Relaxed crystal structures

V3O5 (P21/c), relaxed in r2SCAN+U:
{"group": "P2_1/c", "cell": {"a": 5.217, "b": 10.029, "c": 7.323, "beta": 110.48}, "sites": [["V", "4e", 0.3756, 0.7511, 0.3441], ["V", "4e", 0.2695, 0.0612, 0.3179], ["V", "4e", 0.2702, 0.0597, 0.8182], ["O", "4e", 0.469, 0.2515, 0.3672], ["O", "4e", 0.9066, 0.1158, 0.2245], ["O", "4e", 0.1087, 0.8894, 0.2757], ["O", "4e", 0.379, 0.0681, 0.1011], ["O", "4e", 0.3672, 0.0707, 0.5858]]}

V5O8 (Pbca), relaxed in r2SCAN+U:
{"group": "Pbca", "cell": {"a": 19.393, "b": 4.969, "c": 5.345}, "sites": [["V", "4a", 0, 0, 0], ["V", "8c", 0.1137, 0.9989, 0.6718], ["V", "8c", 0.195, 0.0012, 0.1066], ["O", "8c", 0.1559, 0.8014, 0.3866], ["O", "8c", 0.0958, 0.1574, 0.0166], ["O", "8c", 0.213, 0.1383, 0.7372], ["O", "8c", 0.0282, 0.8208, 0.6936]]}
